Relaxed structures from a DFT study of H at the coincidence interface of Mo(110) with O-terminated α-quartz SiO2(0001)

They can include metastable forms and reference structures, such as a clean host or a free molecule. Learned potentials proposed many of the starting structures, and made any amorphous part.

A periodic cell (HMo101O72Si30), relaxed in r2SCAN with the first 35 atoms held:
204
Lattice="-5.4572 7.7176 0 -11.8239 -5.1451 0 0.0711 -0.8247 23.7967" pbc="T T T"
Mo -11.497 -1.322 0.016
Mo -6.066 6.372 0.036
Mo -10.755 -3.882 0.142
Mo -14.227 -1.244 0.085
Mo -3.311 -1.147 0.101
Mo -9.755 1.146 0.109
Mo -10.728 4.047 0.104
Mo -8.928 -1.288 0.152
Mo -15.163 1.236 0.177
Mo -4.249 1.394 0.173
Mo -5.194 3.97 0.153
Si -12.531 -2.792 21.05
Si -7.523 -2.19 21.165
Si -2.848 -1.933 21.163
Si -14.877 1.474 21.179
Si -10.098 1.715 21.177
Si -5.642 1.717 21.191
O -11.284 -2.181 21.86
O -13.486 1.748 22.001
O -7.02 1.66 22.048
O -8.462 -3.113 22.134
O -4.182 -2.129 22.053
O -1.855 1.932 22.136
O -6.837 -1.115 22.19
O -10.925 0.724 22.181
O -9.459 2.805 22.216
O -1.784 -1.354 22.317
O -4.506 1.902 22.337
O -16.039 1.476 22.351
Mo -13.236 3.101 23.634
Mo -7.103 0.399 23.694
Mo -1.542 0.508 23.728
Mo -12.432 0.595 23.664
Mo -7.851 2.904 23.659
Mo -5.852 -2.061 23.792
Mo -11.585 2.619 2.143
Mo -11.58 -5.106 2.209
Mo -9.723 -2.567 2.227
Mo -13.321 0.014 2.23
Mo -10.666 0.043 2.245
Mo -7.889 -0.006 2.248
Mo -5.203 0.036 2.209
Mo -14.247 2.585 2.2
Mo -8.794 2.591 2.157
Mo -6.119 2.615 2.204
Mo -3.338 2.594 2.225
Mo -9.714 5.156 2.215
Mo -7.018 5.181 2.21
Mo -12.468 -2.543 2.256
Mo -7.019 -2.513 2.251
Mo -2.427 0.028 2.283
Mo -4.252 5.174 2.263
Mo -9.741 1.318 4.439
Mo -10.622 3.875 4.436
Mo -7.913 3.878 4.447
Mo -10.629 -3.84 4.475
Mo -14.269 -1.255 4.482
Mo -11.541 -1.279 4.479
Mo -6.08 -1.275 4.45
Mo -3.366 -1.258 4.463
Mo -8.834 -1.249 4.466
Mo -15.182 1.316 4.46
Mo -12.447 1.314 4.463
Mo -7.006 1.31 4.451
Mo -4.271 1.311 4.473
Mo -1.543 1.312 4.463
Mo -13.353 3.881 4.453
Mo -5.183 3.873 4.463
Mo -6.084 6.443 4.477
Mo -11.545 -5.104 6.686
Mo -9.723 -2.554 6.698
Mo -7 -2.554 6.673
Mo -12.448 -2.547 6.693
Mo -13.361 0.007 6.685
Mo -10.64 0.022 6.7
Mo -7.908 0.015 6.671
Mo -5.178 0.029 6.678
Mo -2.435 0.023 6.696
Mo -14.276 2.593 6.688
Mo -11.549 2.592 6.687
Mo -8.817 2.602 6.68
Mo -6.091 2.601 6.683
Mo -3.357 2.594 6.694
Mo -9.727 5.16 6.685
Mo -6.996 5.172 6.683
Mo -4.264 5.165 6.695
Mo -10.602 -3.828 8.928
Mo -14.301 -1.27 8.937
Mo -6.075 -1.292 8.902
Mo -3.367 -1.271 8.91
Mo -8.856 -1.24 8.917
Mo -15.181 1.309 8.899
Mo -12.451 1.31 8.882
Mo -9.715 1.309 8.921
Mo -7.017 1.329 8.896
Mo -4.226 1.274 8.902
Mo -13.367 3.871 8.95
Mo -10.621 3.868 8.941
Mo -7.928 3.894 8.947
Mo -5.176 3.898 8.936
Mo -6.082 6.455 8.879
Mo -11.549 -1.261 9.025
Mo -1.523 1.309 9.008
H -12.96 -2.202 10.006
Mo -5.206 0.019 10.948
Mo -11.535 2.471 10.946
Mo -7.007 5.317 10.947
Mo -11.48 -5.132 11.033
Mo -7.881 0 10.965
Mo -7.118 -2.4 11.102
Mo -13.413 0.105 11.056
Mo -5.973 2.429 11.055
Mo -14.236 2.574 11.149
Mo -4.293 5.195 11.13
Mo -9.571 -2.474 11.231
Mo -10.795 -0.009 11.223
Mo -2.268 0.051 11.174
Mo -3.557 2.522 11.213
Mo -8.803 2.769 11.263
Mo -9.777 4.965 11.272
O -10.195 -4.118 12.515
O -14.695 -0.963 12.498
O -4.108 -0.846 12.502
O -8.938 0.813 12.572
O -12.721 2.736 12.698
O -7.193 2.859 12.715
O -5.803 5.073 12.681
O -5.888 -2.796 12.802
O -0.631 0.116 12.841
O -2.965 1.364 12.829
O -10.17 -1.371 12.887
O -12.439 0.02 12.873
Si -13.576 -0.759 13.724
Si -9.304 -0.28 13.743
Si -3.682 0.192 13.698
Si -11.938 3.714 13.73
Si -6.46 3.969 13.662
Si -11.165 -4.708 13.764
O -13.026 -2.148 14.285
O -15.745 1.773 14.299
O -8.003 -0.912 14.469
O -10.747 2.949 14.524
O -5.289 3.239 14.498
O -4.931 0.665 14.6
O -2.637 -0.531 14.682
O -7.506 4.617 14.695
O -7.544 -3.46 14.825
O -10.197 0.403 14.893
O -14.2 -0.071 15.039
O -11.498 -3.925 15.136
Si -5.393 1.949 15.46
Si -7.798 -2.065 15.595
Si -15.219 1.029 15.626
Si -10.526 1.793 15.638
Si -8.061 5.843 15.569
Si -12.504 -2.773 15.67
O -4.08 -2.295 16.041
O -6.895 1.717 15.976
O -4.663 5.527 16.391
O -9.119 -2.187 16.487
O -11.862 1.575 16.486
O -11.682 -1.751 16.613
O -6.561 -1.739 16.561
O -1.905 1.834 16.575
O -14.422 1.949 16.693
O -9.338 2.182 16.656
O -4.48 2.241 16.738
O -7.157 6.166 16.857
Si -5.122 -1.979 17.224
Si -7.868 1.902 17.248
Si -10.337 -1.907 17.496
Si -13.045 1.824 17.537
Si -3.104 2.331 17.548
Si -5.694 6.063 17.518
O -11.56 -5.378 18.05
O -4.703 -0.613 17.964
O -14.736 -1.305 18.079
O -7.787 0.556 18.146
O -7.449 3.16 18.168
O -10.55 4.508 18.273
O -10.107 -0.555 18.356
O -12.79 3.2 18.355
O -10.424 -3.123 18.533
O -13.083 0.608 18.596
O -3.236 1.38 18.839
O -5.781 5.084 18.786
Si -10.954 -4.462 19.223
Si -8.78 -0.166 19.205
Si -13.914 -0.591 19.276
Si -4.08 0.08 19.272
Si -11.527 3.67 19.255
Si -6.685 3.899 19.381
O -8.201 -1.512 19.867
O -10.859 2.365 19.912
O -12.974 -1.696 19.952
O -3.004 -0.871 19.983
O -15.191 2.572 20.038
O -5.656 2.941 20.152
O -12.138 -4.151 20.267
O -5.287 0.413 20.3
O -14.862 0.032 20.434
O -8.986 0.827 20.438
O -6.404 -3.131 20.518
O -7.752 4.435 20.472

A periodic cell (HMo100O72Si30), relaxed in r2SCAN with the first 35 atoms held:
203
Lattice="-5.4572 7.7176 0 -11.8239 -5.1451 0 0.0711 -0.8247 23.7967" pbc="T T T"
Mo -11.497 -1.322 0.016
Mo -6.066 6.372 0.036
Mo -10.755 -3.882 0.142
Mo -14.227 -1.244 0.085
Mo -3.311 -1.147 0.101
Mo -9.755 1.146 0.109
Mo -10.728 4.047 0.104
Mo -8.928 -1.288 0.152
Mo -15.163 1.236 0.177
Mo -4.249 1.394 0.173
Mo -5.194 3.97 0.153
Si -12.531 -2.792 21.05
Si -7.523 -2.19 21.165
Si -2.848 -1.933 21.163
Si -14.877 1.474 21.179
Si -10.098 1.715 21.177
Si -5.642 1.717 21.191
O -11.284 -2.181 21.86
O -13.486 1.748 22.001
O -7.02 1.66 22.048
O -8.462 -3.113 22.134
O -4.182 -2.129 22.053
O -1.855 1.932 22.136
O -6.837 -1.115 22.19
O -10.925 0.724 22.181
O -9.459 2.805 22.216
O -1.784 -1.354 22.317
O -4.506 1.902 22.337
O -16.039 1.476 22.351
Mo -13.236 3.101 23.634
Mo -7.103 0.399 23.694
Mo -1.542 0.508 23.728
Mo -12.432 0.595 23.664
Mo -7.851 2.904 23.659
Mo -5.852 -2.061 23.792
Mo -11.582 2.624 2.142
Mo -11.581 -5.102 2.211
Mo -9.721 -2.565 2.227
Mo -13.319 0.016 2.23
Mo -10.66 0.048 2.248
Mo -7.885 -0.003 2.249
Mo -5.199 0.04 2.215
Mo -14.243 2.589 2.197
Mo -8.789 2.594 2.159
Mo -6.117 2.621 2.211
Mo -3.338 2.594 2.23
Mo -9.709 5.159 2.218
Mo -7.017 5.186 2.215
Mo -12.467 -2.538 2.253
Mo -7.013 -2.509 2.258
Mo -2.426 0.03 2.286
Mo -4.252 5.179 2.264
Mo -9.736 1.324 4.438
Mo -10.606 3.884 4.449
Mo -10.62 -3.827 4.462
Mo -11.537 -1.276 4.479
Mo -6.07 -1.267 4.454
Mo -3.357 -1.253 4.472
Mo -14.265 -1.245 4.479
Mo -8.822 -1.235 4.47
Mo -15.184 1.328 4.459
Mo -12.439 1.326 4.462
Mo -7.004 1.322 4.464
Mo -4.269 1.317 4.477
Mo -1.537 1.315 4.474
Mo -13.348 3.891 4.453
Mo -7.906 3.888 4.463
Mo -5.181 3.881 4.466
Mo -6.081 6.448 4.483
Mo -11.554 -5.105 6.698
Mo -12.445 -2.535 6.693
Mo -9.723 -2.545 6.696
Mo -6.984 -2.541 6.675
Mo -13.351 0.021 6.668
Mo -10.626 0.042 6.701
Mo -7.895 0.026 6.675
Mo -5.156 0.032 6.7
Mo -2.436 0.038 6.695
Mo -14.272 2.608 6.677
Mo -11.54 2.607 6.686
Mo -8.802 2.624 6.715
Mo -6.079 2.608 6.685
Mo -3.353 2.611 6.698
Mo -9.713 5.175 6.704
Mo -6.985 5.183 6.711
Mo -4.259 5.175 6.692
Mo -15.171 1.338 8.845
Mo -10.613 -3.798 8.912
Mo -6.055 -1.263 8.921
Mo -14.269 -1.243 8.924
Mo -8.834 -1.233 8.918
Mo -12.453 1.331 8.866
Mo -9.717 1.307 8.917
Mo -6.992 1.343 8.91
Mo -4.213 1.295 8.885
Mo -13.366 3.896 8.936
Mo -6.097 6.472 8.907
Mo -3.29 -1.268 9.001
Mo -11.563 -1.24 9.03
Mo -1.521 1.347 8.997
Mo -10.622 3.896 8.96
Mo -7.899 3.889 8.982
Mo -5.158 3.92 8.955
H -8.151 5.302 10.449
Mo -11.547 2.491 10.94
Mo -11.465 -5.116 10.96
Mo -7.853 -0.015 10.975
Mo -13.467 0.118 11.047
Mo -5.178 0.079 10.967
Mo -5.99 2.456 11.025
Mo -7.073 -2.394 11.094
Mo -2.332 0.241 11.147
Mo -14.241 2.602 11.131
Mo -4.32 5.316 11.078
Mo -9.593 -2.453 11.223
Mo -10.794 -0.014 11.206
Mo -3.386 2.53 11.172
Mo -8.901 2.631 11.185
Mo -9.847 4.953 11.283
O -10.22 -4.092 12.518
O -14.664 -0.983 12.471
O -3.998 -0.844 12.48
O -7.277 3.074 12.523
O -5.602 5.066 12.549
O -8.819 0.832 12.623
O -12.728 2.764 12.677
O -5.875 -2.775 12.842
O -12.42 0.013 12.82
O -0.666 0.063 12.757
O -10.149 -1.337 12.874
O -2.995 1.435 12.895
Si -6.458 4.108 13.492
Si -11.213 -4.737 13.712
Si -13.547 -0.763 13.696
Si -9.27 -0.267 13.748
Si -3.721 0.233 13.7
Si -11.944 3.718 13.735
O -12.984 -2.135 14.27
O -15.78 1.749 14.252
O -5.43 3.259 14.41
O -8 -0.93 14.493
O -5.059 0.683 14.484
O -10.762 2.943 14.53
O -7.503 4.84 14.469
O -7.569 -3.482 14.82
O -2.728 -0.389 14.795
O -10.188 0.406 14.883
O -14.175 -0.048 14.992
O -11.558 -3.985 15.101
Si -5.465 1.975 15.374
Si -8.055 5.904 15.532
Si -7.788 -2.089 15.605
Si -15.214 1.035 15.579
Si -10.535 1.783 15.64
Si -12.498 -2.789 15.653
O -6.933 1.727 15.97
O -9.482 5.371 16.044
O -4.625 5.51 16.377
O -9.081 -2.202 16.534
O -6.517 -1.786 16.529
O -11.872 1.548 16.481
O -11.645 -1.779 16.579
O -1.898 1.857 16.573
O -14.422 1.97 16.64
O -4.469 2.255 16.599
O -9.362 2.175 16.673
O -7.112 6.142 16.806
Si -5.09 -2.035 17.211
Si -7.888 1.89 17.252
Si -10.329 -1.919 17.502
Si -13.066 1.815 17.515
Si -3.142 2.332 17.493
Si -5.665 6.043 17.495
O -4.704 -0.671 17.97
O -11.549 -5.399 18.051
O -14.786 -1.322 18.08
O -7.798 0.532 18.132
O -7.46 3.136 18.183
O -12.805 3.182 18.346
O -10.541 4.451 18.255
O -10.124 -0.562 18.362
O -10.438 -3.13 18.541
O -13.13 0.59 18.563
O -3.299 1.368 18.771
O -5.779 5.062 18.759
Si -10.961 -4.473 19.225
Si -8.792 -0.17 19.203
Si -11.541 3.652 19.247
Si -13.945 -0.609 19.265
Si -4.098 0.065 19.26
Si -6.686 3.893 19.377
O -12.994 -1.704 19.947
O -8.224 -1.511 19.881
O -10.893 2.351 19.928
O -3.006 -0.851 19.997
O -15.193 2.573 20.042
O -5.655 2.947 20.16
O -12.146 -4.156 20.268
O -5.3 0.414 20.291
O -14.87 0.031 20.435
O -8.984 0.845 20.422
O -6.409 -3.118 20.491
O -7.751 4.444 20.462

A slab (HMo101O72Si30, net moment 2.5 μB), relaxed in r2SCAN with the first 35 atoms held:
204
Lattice="-5.4572 7.7176 0 -11.8239 -5.1451 0 0 0 35.64" pbc="T T F"
Si -12.531 -2.792 15.338
Si -7.523 -2.19 15.453
Si -14.877 1.474 15.468
Si -10.098 1.715 15.466
Si -5.642 1.717 15.479
Si -8.305 5.784 15.452
O -11.284 -2.181 16.149
O -13.486 1.748 16.289
O -7.02 1.66 16.337
O -9.639 5.588 16.342
O -8.462 -3.113 16.423
O -1.855 1.932 16.425
O -6.837 -1.115 16.478
O -10.925 0.724 16.47
O -9.459 2.805 16.505
O -16.039 1.476 16.639
O -4.506 1.902 16.625
O -7.241 6.363 16.605
Mo -7.851 2.904 17.947
Mo -13.236 3.101 17.922
Mo -7.103 0.399 17.982
Mo -1.542 0.508 18.017
Mo -12.432 0.595 17.952
Mo -11.426 -2.147 18.101
Mo -5.852 -2.061 18.081
Mo -5.995 5.548 18.121
Mo -8.857 -2.112 18.238
Mo -9.684 0.322 18.194
Mo -16.141 3.01 18.227
Mo -5.123 3.145 18.238
Mo -2.332 3.076 18.17
Mo -10.656 3.222 18.189
Mo -8.697 5.745 18.187
Mo -15.092 0.411 18.263
Mo -4.177 0.569 18.258
H -9.866 -0.892 6.177
O -3.892 0.286 6.496
O -6.866 4.205 6.529
O -13.724 -0.544 6.638
O -11.871 -4.623 6.857
O -12.053 2.981 6.882
O -10.63 -3.595 6.999
O -9.32 -1.031 6.953
O -3.272 3.806 6.974
O -8.091 1.293 7.257
O -9.947 5.666 7.547
O -5.901 -2.177 7.756
Si -3.962 -0.493 7.891
Si -8.963 0.095 8.026
O -8.258 2.514 8.038
Si -6.903 3.486 7.966
Si -13.959 -1.161 8.11
Si -11.863 3.967 8.107
Si -10.944 -4.651 8.181
O -5.552 2.675 8.336
O -15.473 1.818 8.537
O -2.549 -0.831 8.64
O -13.113 -2.393 8.674
O -10.242 0.743 8.786
O -7.773 -3.283 8.899
O -4.853 0.248 9.033
O -8.055 -0.619 9.163
O -10.869 3.304 9.217
O -7.182 4.445 9.251
O -14.207 -0.256 9.415
O -11.503 -4.149 9.619
Si -5.284 1.695 9.584
Si -7.897 5.768 9.804
Si -7.814 -2.021 9.914
Si -15.111 0.994 9.874
Si -10.469 1.899 9.888
Si -12.442 -2.902 10.045
O -9.335 5.384 10.412
O -6.596 1.578 10.496
O -4.146 2.345 10.539
O -4.61 5.584 10.612
O -6.464 -1.969 10.786
O -11.56 -1.76 10.784
O -9.173 2.05 10.846
O -11.681 1.444 10.864
O -14.278 1.887 10.929
O -9.004 -2.26 10.972
O -7.055 6.383 11.043
O -1.702 1.779 11.146
Si -5.041 -2.114 11.479
Si -7.766 1.779 11.552
Si -3.095 2.327 11.745
Si -5.644 6.085 11.739
Si -10.318 -1.908 11.803
Si -12.934 1.75 11.806
O -4.788 -0.756 12.314
O -16.894 2.257 12.433
O -2.976 3.817 12.377
O -7.763 0.436 12.469
O -7.489 3.025 12.552
O -12.763 3.142 12.631
O -10.462 4.377 12.551
O -10.154 -0.548 12.678
O -10.529 -3.082 12.88
O -13.072 0.558 12.896
O -5.83 5.015 12.934
O -3.501 1.39 12.994
Si -13.953 -0.612 13.545
Si -8.815 -0.188 13.508
Si -4.166 0.04 13.539
Si -11.519 3.65 13.521
Si -10.941 -4.457 13.558
Si -6.69 3.873 13.645
O -8.308 -1.531 14.23
O -13.034 -1.713 14.268
O -3.035 -0.806 14.325
O -10.923 2.355 14.265
O -15.158 2.647 14.408
O -5.646 2.985 14.498
O -12.143 -4.177 14.606
O -5.341 0.399 14.61
O -14.888 0.047 14.711
O -8.983 0.847 14.727
O -7.734 4.464 14.748
O -11.86 4.631 14.751
Mo -11.514 1.796 20.225
Mo -8.725 1.765 20.245
Mo -12.398 -3.367 20.34
Mo -9.656 -3.39 20.313
Mo -13.25 -0.811 20.318
Mo -10.595 -0.781 20.33
Mo -7.818 -0.83 20.333
Mo -5.131 -0.786 20.291
Mo -14.177 1.759 20.282
Mo -6.05 1.796 20.289
Mo -3.265 1.77 20.311
Mo -9.641 4.336 20.303
Mo -12.406 4.379 20.337
Mo -6.946 4.357 20.296
Mo -4.183 4.353 20.349
Mo -5.144 6.934 20.295
Mo -2.355 -0.796 20.371
Mo -8.76 -2.07 22.546
Mo -6.011 -2.094 22.535
Mo -15.112 0.493 22.544
Mo -12.376 0.493 22.548
Mo -9.671 0.498 22.514
Mo -6.934 0.483 22.536
Mo -5.111 3.048 22.549
Mo -13.287 3.061 22.535
Mo -10.553 3.055 22.523
Mo -7.842 3.055 22.535
Mo -8.756 5.638 22.541
Mo -11.469 -2.101 22.568
Mo -4.206 0.489 22.555
Mo -1.474 0.487 22.556
Mo -16.018 3.053 22.554
Mo -2.374 3.068 22.562
Mo -6.016 5.621 22.565
Mo -12.382 -3.369 24.795
Mo -9.651 -3.38 24.785
Mo -13.297 -0.801 24.773
Mo -10.563 -0.802 24.788
Mo -7.84 -0.796 24.756
Mo -5.105 -0.798 24.769
Mo -2.378 -0.791 24.793
Mo -14.205 1.772 24.778
Mo -11.473 1.769 24.76
Mo -8.748 1.774 24.757
Mo -6.02 1.78 24.761
Mo -3.289 1.774 24.785
Mo -12.387 4.343 24.75
Mo -9.657 4.345 24.762
Mo -4.194 4.344 24.788
Mo -6.932 4.353 24.761
Mo -5.104 6.924 24.781
Mo -11.485 -2.086 27.034
Mo -8.74 -2.1 27.014
Mo -6.022 -2.081 26.999
Mo -15.112 0.486 26.991
Mo -12.391 0.491 27.007
Mo -9.667 0.477 27.019
Mo -6.926 0.487 27.004
Mo -4.207 0.503 27.016
Mo -1.46 0.49 27.039
Mo -7.835 3.049 27.009
Mo -2.358 3.046 27.044
Mo -16.042 3.075 27.04
Mo -13.287 3.05 27
Mo -10.57 3.073 27.007
Mo -5.114 3.072 26.998
Mo -8.736 5.643 27.024
Mo -6.011 5.631 27.011
Mo -9.582 -3.339 29.094
Mo -10.545 -0.768 29.086
Mo -7.797 -0.765 29.13
Mo -5.153 -0.833 29.133
Mo -2.402 -0.821 29.086
Mo -13.318 -0.699 29.107
Mo -14.166 1.759 29.134
Mo -11.471 1.818 29.134
Mo -8.749 1.771 29.134
Mo -6.004 1.772 29.139
Mo -3.362 1.75 29.099
Mo -12.398 4.349 29.139
Mo -6.929 4.302 29.138
Mo -9.655 4.351 29.133
Mo -4.233 4.364 29.136
Mo -5.083 6.822 29.106

A slab (HMo101O72Si30, net moment 3.5 μB), relaxed in r2SCAN with the first 35 atoms held:
204
Lattice="-5.4572 7.7176 0 -11.8239 -5.1451 0 0 0 35.64" pbc="T T F"
Si -12.531 -2.792 15.338
Si -7.523 -2.19 15.453
Si -14.877 1.474 15.468
Si -10.098 1.715 15.466
Si -5.642 1.717 15.479
Si -8.305 5.784 15.452
O -11.284 -2.181 16.149
O -13.486 1.748 16.289
O -7.02 1.66 16.337
O -9.639 5.588 16.342
O -8.462 -3.113 16.423
O -1.855 1.932 16.425
O -6.837 -1.115 16.478
O -10.925 0.724 16.47
O -9.459 2.805 16.505
O -16.039 1.476 16.639
O -4.506 1.902 16.625
O -7.241 6.363 16.605
Mo -7.851 2.904 17.947
Mo -13.236 3.101 17.922
Mo -7.103 0.399 17.982
Mo -1.542 0.508 18.017
Mo -12.432 0.595 17.952
Mo -11.426 -2.147 18.101
Mo -5.852 -2.061 18.081
Mo -5.995 5.548 18.121
Mo -8.857 -2.112 18.238
Mo -9.684 0.322 18.194
Mo -16.141 3.01 18.227
Mo -5.123 3.145 18.238
Mo -2.332 3.076 18.17
Mo -10.656 3.222 18.189
Mo -8.697 5.745 18.187
Mo -15.092 0.411 18.263
Mo -4.177 0.569 18.258
O -3.884 0.286 6.49
O -6.86 4.259 6.544
O -13.826 -0.555 6.609
O -9.392 -0.784 6.69
O -11.235 -4.004 6.813
O -12.017 2.92 6.924
O -3.336 3.762 7.005
O -8.009 1.277 7.312
O -9.924 -3.287 7.417
O -9.957 5.66 7.542
O -5.91 -2.204 7.769
Si -3.973 -0.499 7.883
Si -8.973 0.088 7.989
O -8.26 2.531 7.993
Si -6.903 3.516 7.965
Si -13.983 -1.161 8.094
Si -11.824 3.933 8.133
Si -10.67 -4.454 8.261
O -5.565 2.69 8.345
O -15.462 1.844 8.548
O -2.562 -0.824 8.641
O -13.085 -2.361 8.651
O -10.207 0.74 8.814
O -4.87 0.251 9.015
O -13.184 4.337 8.968
O -8.113 -0.747 9.072
O -10.796 3.301 9.225
O -7.203 4.45 9.263
O -14.232 -0.262 9.404
O -11.475 -4.102 9.623
Si -5.306 1.69 9.577
Si -7.91 5.781 9.809
Si -7.825 -2.078 9.92
Si -15.125 0.99 9.876
Si -10.45 1.89 9.911
Si -12.439 -2.869 10.035
O -9.355 5.407 10.409
O -6.639 1.542 10.456
O -4.19 2.333 10.562
O -4.632 5.591 10.605
O -6.485 -1.936 10.798
O -11.575 -1.734 10.806
O -11.696 1.451 10.847
O -14.293 1.87 10.944
O -9.183 2.037 10.904
O -9.025 -2.3 10.969
O -1.721 1.793 11.104
O -7.072 6.387 11.055
Si -5.056 -2.097 11.48
Si -7.754 1.778 11.565
Si -3.104 2.328 11.738
Si -5.653 6.101 11.741
Si -10.323 -1.904 11.81
Si -12.939 1.744 11.807
O -4.793 -0.742 12.315
O -16.898 2.283 12.415
O -2.979 3.819 12.37
O -7.73 0.447 12.497
O -7.443 3.04 12.532
O -10.475 4.388 12.545
O -12.765 3.136 12.632
O -10.127 -0.535 12.662
O -10.542 -3.061 12.903
O -13.062 0.55 12.896
O -3.479 1.389 12.996
O -5.821 5.045 12.952
Si -13.954 -0.615 13.542
Si -8.8 -0.184 13.512
Si -4.159 0.045 13.539
Si -11.521 3.65 13.52
Si -10.945 -4.451 13.559
Si -6.674 3.887 13.647
O -8.306 -1.534 14.228
O -13.037 -1.719 14.264
O -3.034 -0.808 14.324
O -10.913 2.357 14.258
O -15.162 2.643 14.403
O -5.639 2.991 14.503
O -12.146 -4.182 14.612
O -5.335 0.403 14.608
O -14.885 0.048 14.709
O -8.981 0.843 14.734
O -7.734 4.464 14.743
O -11.862 4.626 14.753
Mo -11.515 1.796 20.226
Mo -8.725 1.765 20.244
Mo -12.398 -3.367 20.34
Mo -9.656 -3.39 20.313
Mo -13.25 -0.811 20.318
Mo -10.595 -0.781 20.33
Mo -7.818 -0.83 20.332
Mo -5.131 -0.786 20.291
Mo -14.177 1.76 20.283
Mo -6.05 1.796 20.289
Mo -3.265 1.77 20.311
Mo -9.641 4.336 20.302
Mo -12.406 4.379 20.337
Mo -6.946 4.356 20.296
Mo -4.182 4.353 20.349
Mo -5.144 6.934 20.295
Mo -2.355 -0.797 20.371
Mo -8.76 -2.071 22.546
Mo -6.011 -2.095 22.534
Mo -15.113 0.493 22.544
Mo -12.376 0.493 22.548
Mo -9.671 0.498 22.514
Mo -6.934 0.483 22.536
Mo -5.111 3.048 22.55
Mo -13.287 3.06 22.535
Mo -10.553 3.055 22.523
Mo -7.841 3.056 22.535
Mo -8.755 5.637 22.54
Mo -11.47 -2.101 22.568
Mo -4.206 0.489 22.555
Mo -1.473 0.487 22.556
Mo -16.018 3.053 22.554
Mo -2.375 3.069 22.563
Mo -6.016 5.62 22.566
Mo -12.382 -3.37 24.794
Mo -9.652 -3.38 24.786
Mo -13.298 -0.801 24.773
Mo -10.564 -0.803 24.787
Mo -7.842 -0.795 24.755
Mo -5.105 -0.797 24.769
Mo -2.376 -0.791 24.791
Mo -14.207 1.772 24.778
Mo -11.474 1.767 24.76
Mo -8.746 1.775 24.757
Mo -6.021 1.781 24.762
Mo -3.29 1.774 24.784
Mo -12.387 4.343 24.751
Mo -9.656 4.345 24.762
Mo -4.193 4.344 24.791
Mo -6.93 4.354 24.763
Mo -5.102 6.923 24.785
Mo -11.49 -2.083 27.035
Mo -8.742 -2.098 27.017
Mo -6.024 -2.082 26.997
Mo -15.108 0.483 27.005
Mo -12.385 0.494 26.994
Mo -9.667 0.479 27.017
Mo -6.926 0.488 27.002
Mo -4.205 0.492 27.001
Mo -1.465 0.491 27.043
Mo -13.289 3.049 26.998
Mo -2.355 3.044 27.039
Mo -16.045 3.077 27.042
Mo -10.569 3.075 27.004
Mo -7.834 3.051 27.011
Mo -5.108 3.071 27.007
Mo -8.737 5.642 27.021
Mo -6.011 5.632 27.014
Mo -9.582 -3.334 29.094
Mo -10.56 -0.768 29.09
Mo -7.792 -0.762 29.125
Mo -5.147 -0.828 29.128
Mo -2.407 -0.815 29.092
Mo -13.288 -0.693 29.149
Mo -3.368 1.717 29.134
Mo -14.163 1.756 29.134
Mo -11.478 1.809 29.128
Mo -8.755 1.772 29.132
Mo -6.002 1.773 29.135
Mo -12.399 4.346 29.136
Mo -6.927 4.296 29.137
Mo -9.664 4.354 29.131
Mo -5.086 6.829 29.11
Mo -4.232 4.377 29.151
H -2.855 3.393 30.167
